Relaxed structures from a DFT study of the aqueous cleavage of the Ge-H bond of GeH(GeH3)2-H (a cluster model of germanium) by HF2⁻; 4 further explicit waters

They can include metastable forms and fragments. Learned potentials proposed many of the starting structures.

The reactants' complex (2 F, 3 Ge, 17 H and 4 O atoms, charge -1, singlet), relaxed in B3LYP-D4 in a continuum of water:
26
pbc="F F F"
Ge 1.637 0.131 -3.259
Ge 2.171 -0.341 -0.931
Ge 2.183 1.71 0.382
H 1.151 -1.344 -0.353
F -1.803 -1.683 -1.044
F -1.761 -2.458 1.116
O -3.52 -0.641 2.222
O 0.076 -1.026 2.457
O -1.435 1.264 1.885
O -1.53 1.006 -0.888
H 1.468 -1.165 -4.081
H 0.326 0.937 -3.359
H 2.762 0.968 -3.906
H 3.563 -1.007 -0.848
H 2.15 1.422 1.898
H 0.974 2.597 0.027
H 3.466 2.514 0.077
H -1.779 -2.063 -0.029
H -2.907 0.124 2.161
H -2.98 -1.375 1.858
H 0.876 -1.003 1.909
H -0.548 -1.611 1.963
H -0.816 0.541 2.135
H -1.442 1.234 0.9
H -1.602 0.031 -0.999
H -0.681 1.24 -1.293

The products' complex (2 F, 3 Ge, 17 H and 4 O atoms, charge -1, singlet), relaxed in B3LYP-D4 in a continuum of water:
26
pbc="F F F"
Ge 0.554 0.838 1.217
Ge 0.502 0.325 -1.165
Ge 2.578 0.276 -2.438
H -2.895 0.85 3.666
F 0.852 -1.72 -0.66
F 0.04 2.175 -1.653
O -2.94 -0.068 0.629
O 3.145 -1.967 0.647
O -2.596 2.276 -0.911
O -1.545 -2.419 0.184
H 0.113 -0.362 2.077
H 1.997 1.21 1.623
H -0.352 2.043 1.544
H -0.781 -0.198 -1.83
H 2.665 -1.003 -3.297
H 3.787 0.287 -1.478
H 2.694 1.501 -3.369
H -1.658 2.309 -1.195
H -2.415 -0.891 0.473
H -2.734 0.186 1.542
H 3.681 -1.248 0.28
H 2.285 -1.891 0.166
H -2.243 1.167 3.431
H -2.668 1.439 -0.4
H -1.449 -2.903 1.018
H -0.618 -2.211 -0.101

A reactant or product on its own (2 F, 9 H and 4 O atoms, charge -1, singlet), relaxed in B3LYP-D4 in a continuum of water:
15
pbc="F F F"
F -0.245 -0.369 -1.992
O 2.115 0.063 -0.781
O 0.814 -0.346 1.682
O -0.664 -2.161 0.062
O -1.123 1.659 1.404
F -1.497 1.412 -1.265
H -1.313 1.588 0.44
H 1.296 -0.121 -1.301
H 2.722 -0.659 -1.005
H 1.371 -0.181 0.888
H 0.141 0.372 1.653
H -0.57 -1.605 -0.741
H -0.183 -1.638 0.74
H -0.91 0.572 -1.623
H -1.953 1.414 1.84
